Relaxed structures: Fddd SrN6(011) on P-4m2 InGaAs2(100) [zincblende (110)]

1 cell of SrN6(011) on 2 of InGaAs2(100), with [100] along [001]; the film is strained by +0.8% and −2.9% in the plane and +2.6% along its normal. The learned potential PET-MAD placed the film on the substrate, for up to three pairs of terminations. DFT then relaxed up to 6 Å on each side of the interface, with the rest of the substrate held and the rest of the film rigid, and the same atoms of each slab alone.

The interface (24 As, 12 Ga, 12 In, 60 N and 10 Sr atoms), relaxed in r2SCAN+rVV10:
118
Lattice="0 5.929 0 -8.2574 0 0 0 0 57.6" pbc="T T F"
As -6.199 4.101 6.619
As -2.07 4.101 6.619
In -4.135 5.509 7.257
In -0.006 5.509 7.257
Ga -6.192 2.978 8.819
Ga -2.063 2.978 8.819
As -4.128 1.605 8.865
As 0 1.605 8.865
As -6.192 4.307 10.934
As -2.064 4.307 10.934
In -8.256 5.923 10.957
In -4.128 5.923 10.957
As -4.129 1.602 13.007
As 0 1.602 13.007
Ga -6.193 2.965 13.007
Ga -2.064 2.965 13.007
In -4.129 0 15.071
In 0 0 15.071
As -6.193 4.327 15.071
As -2.064 4.327 15.071
As -4.129 1.602 17.135
As 0 1.602 17.135
Ga -6.193 2.965 17.135
Ga -2.064 2.965 17.135
In -4.129 0 19.2
In 0 0 19.2
As -6.193 4.327 19.2
As -2.064 4.327 19.2
As -4.129 1.602 21.264
As 0 1.602 21.264
Ga -6.193 2.965 21.264
Ga -2.064 2.965 21.264
In -4.129 0 23.328
In 0 0 23.328
As -6.193 4.327 23.328
As -2.064 4.327 23.328
As -4.137 1.581 25.425
As -0.022 1.569 25.433
Ga -6.215 2.934 25.353
Ga -2.074 2.957 25.374
As -6.225 4.373 27.349
As -2.077 4.345 27.421
In -4.149 0.005 27.542
In -0.025 0.041 27.593
Ga -6.237 2.792 29.171
Ga -2.148 2.728 29.252
As -4.213 1.435 29.719
As -0.012 1.525 29.756
N -6.358 4.087 31.034
N -2.419 3.788 31.079
N -1.892 4.704 31.6
N -5.945 3.345 31.856
N -1.417 5.606 32.157
Sr -7.09 0.331 32.631
N -5.546 2.558 32.619
Sr -2.99 1.771 32.77
N -4.578 5.598 33.239
N -0.47 2.37 33.275
N -8.226 3.3 33.778
N -3.953 4.773 33.785
N -3.303 3.948 34.305
N -7.7 4.231 34.257
N -6.637 0.93 35.21
N -2.585 1.139 35.283
N -6.062 1.809 35.725
N -1.993 0.311 35.861
N -5.509 2.692 36.263
N -1.432 5.413 36.469
Sr -7.16 4.782 36.81
Sr -3.005 3.279 36.858
N -0.32 2.582 37.072
N -4.658 5.471 37.287
N -4.063 0.34 37.904
N -8.224 1.825 37.895
N -3.437 1.161 38.48
N -7.869 1.043 38.678
N -6.45 4.057 39.204
N -2.632 3.94 39.4
N -6.09 3.268 39.98
N -2.015 4.773 39.965
N -1.4 5.559 40.587
N -5.738 2.512 40.807
Sr -3.047 1.817 41.015
Sr -7.15 0.315 41.063
N -4.465 5.546 41.277
N -0.545 2.507 41.492
N -8.207 3.304 42.108
N -4.111 4.79 42.1
N -7.581 4.125 42.685
N -3.756 4.007 42.883
N -2.337 1.093 43.409
N -6.776 0.976 43.605
N -1.977 0.303 44.184
N -6.159 1.808 44.17
N -5.545 2.595 44.792
N -1.625 5.477 45.012
Sr -7.191 4.782 45.219
Sr -3.037 3.279 45.267
N -0.351 2.582 45.482
N -4.689 5.471 45.697
N -8.124 1.785 46.186
N -4.139 0.377 46.299
N -7.599 0.967 46.835
N -3.558 1.219 46.867
N -2.533 3.872 47.779
N -6.801 4.163 47.791
N -6.215 3.316 48.35
N -2.01 4.774 48.314
N -5.653 2.472 48.928
N -1.511 5.669 48.869
Sr -7.203 0.345 49.38
Sr -3.074 1.832 49.394
N -4.668 5.78 50.133
N -0.537 2.308 50.173
N -4.128 4.806 50.537
N -0.028 3.306 50.561
N -3.575 3.862 50.922
N -7.766 4.273 50.933

The strained slab of Fddd SrN6(011) alone (60 N and 10 Sr atoms), relaxed in r2SCAN+rVV10:
70
Lattice="0 5.929 0 -8.2574 0 0 0 0 33.6" pbc="T T F"
N -2.49 3.808 6.926
N -6.633 4.224 6.913
N -6.101 3.273 7.31
N -1.967 4.771 7.306
N -5.576 2.289 7.718
N -1.452 5.767 7.697
Sr -7.183 0.314 8.448
Sr -3.059 1.802 8.467
N -4.619 5.613 8.937
N -0.502 2.399 8.979
N -8.22 3.285 9.518
N -4.064 4.759 9.511
N -7.662 4.173 10.043
N -3.487 3.903 10.069
N -6.688 0.945 10.98
N -2.649 1.156 11.018
N -6.124 1.808 11.534
N -2.065 0.316 11.586
N -5.586 2.672 12.114
N -1.506 5.407 12.184
Sr -3.079 3.282 12.626
Sr -7.233 4.784 12.577
N -0.394 2.585 12.84
N -4.732 5.474 13.055
N -4.136 0.343 13.671
N -0.04 1.828 13.663
N -3.51 1.164 14.248
N -7.942 1.046 14.446
N -6.524 4.06 14.971
N -2.705 3.943 15.168
N -6.164 3.271 15.747
N -2.088 4.776 15.733
N -1.474 5.562 16.355
N -5.811 2.515 16.575
Sr -7.223 0.317 16.83
Sr -3.12 1.82 16.782
N -4.538 5.549 17.045
N -0.619 2.51 17.259
N -0.023 3.307 17.876
N -4.184 4.792 17.867
N -7.655 4.128 18.452
N -3.829 4.01 18.65
N -2.41 1.095 19.176
N -6.85 0.979 19.373
N -6.233 1.811 19.938
N -2.051 0.306 19.952
N -5.618 2.597 20.559
N -1.698 5.48 20.78
Sr -3.11 3.282 21.035
Sr -7.264 4.784 20.987
N -0.425 2.585 21.249
N -4.763 5.474 21.464
N -8.197 1.788 21.954
N -4.213 0.379 22.067
N -7.672 0.97 22.602
N -3.632 1.222 22.634
N -2.606 3.875 23.547
N -6.875 4.165 23.559
N -6.288 3.318 24.117
N -2.083 4.777 24.082
N -1.584 5.672 24.637
N -5.727 2.474 24.696
Sr -7.276 0.348 25.148
Sr -3.147 1.835 25.161
N -0.61 2.311 25.941
N -4.742 5.783 25.9
N -0.102 3.308 26.329
N -4.202 4.809 26.305
N -3.648 3.865 26.689
N -7.839 4.276 26.701

The interface (24 As, 12 Ga, 12 In, 60 N and 10 Sr atoms), relaxed in r2SCAN+rVV10:
118
Lattice="0 5.929 0 -8.2574 0 0 0 0 60.48" pbc="T T F"
As -4.133 1.472 7.914
As -0.004 1.472 7.914
Ga -6.197 2.571 8.682
Ga -2.068 2.571 8.682
In -8.256 0.029 10.149
In -4.128 0.029 10.149
As -6.194 4.346 10.343
As -2.065 4.346 10.343
As -8.255 1.565 12.319
As -4.127 1.565 12.319
Ga -6.191 2.944 12.385
Ga -2.063 2.944 12.385
In -4.129 0 14.42
In 0 0 14.42
As -6.193 4.327 14.42
As -2.064 4.327 14.42
As -4.129 1.602 16.485
As 0 1.602 16.485
Ga -6.193 2.965 16.485
Ga -2.064 2.965 16.485
In -4.129 0 18.549
In 0 0 18.549
As -6.193 4.327 18.549
As -2.064 4.327 18.549
As -4.129 1.602 20.613
As 0 1.602 20.613
Ga -6.193 2.965 20.613
Ga -2.064 2.965 20.613
In -4.129 0 22.678
In 0 0 22.678
As -6.193 4.327 22.678
As -2.064 4.327 22.678
As -4.129 1.602 24.742
As 0 1.602 24.742
Ga -6.193 2.965 24.742
Ga -2.064 2.965 24.742
In -4.132 0.006 26.807
As -6.188 4.313 26.82
As -2.08 4.309 26.822
In -0.008 5.903 26.782
As -0.006 1.628 28.82
As -4.129 1.604 28.896
Ga -6.197 2.974 28.926
Ga -2.068 2.989 28.941
In -4.167 5.612 30.641
In -0.013 5.69 30.576
As -6.245 4.118 31.085
As -2.044 4.165 31.091
N -0.208 0.98 32.707
N -4.513 0.682 32.755
N -3.957 1.59 33.251
N -8.002 0.185 33.442
N -3.442 2.497 33.769
N -7.558 5.283 34.132
Sr -0.876 3.12 34.201
Sr -5.026 4.553 34.334
N -6.614 2.451 34.811
N -2.493 5.181 34.791
N -1.983 0.16 35.325
N -6.003 1.621 35.364
N -1.447 1.07 35.832
N -5.365 0.79 35.891
N -0.422 3.716 36.778
N -4.602 3.925 36.845
N -8.098 4.587 37.3
N -4.017 3.092 37.422
N -7.541 5.461 37.847
N -3.461 2.261 38.029
Sr -5.035 0.129 38.431
Sr -0.932 1.631 38.383
N -2.35 5.361 38.646
N -6.688 2.321 38.861
N -6.093 3.119 39.477
N -1.997 4.604 39.469
N -5.467 3.94 40.054
N -1.641 3.821 40.252
N -0.223 0.907 40.777
N -4.662 0.79 40.974
N -4.045 1.622 41.539
N -8.12 0.117 41.553
N -3.43 2.409 42.161
N -7.768 5.291 42.381
Sr -0.922 3.093 42.636
Sr -5.077 4.596 42.588
N -6.495 2.396 42.851
N -2.575 5.285 43.065
N -1.98 0.154 43.682
N -6.141 1.639 43.673
N -1.354 0.975 44.258
N -5.786 0.857 44.456
N -4.367 3.871 44.982
N -0.549 3.754 45.179
N -8.189 4.587 45.744
N -4.007 3.082 45.758
N -7.575 5.373 46.365
N -3.655 2.326 46.586
Sr -5.067 0.129 46.841
Sr -0.964 1.631 46.793
N -2.381 5.361 47.055
N -6.72 2.321 47.27
N -1.896 4.563 47.76
N -6.169 3.155 47.873
N -1.371 3.746 48.408
N -5.588 3.997 48.44
N -4.563 0.722 49.353
N -0.574 1.012 49.365
N -8.245 0.165 49.923
N -4.04 1.624 49.888
N -3.541 2.519 50.443
N -7.683 5.25 50.502
Sr -0.976 3.124 50.954
Sr -5.104 4.611 50.967
N -6.698 2.63 51.706
N -2.567 5.087 51.747
N -2.058 0.155 52.135
N -6.158 1.656 52.111
N -5.605 0.712 52.495
N -1.538 1.122 52.507
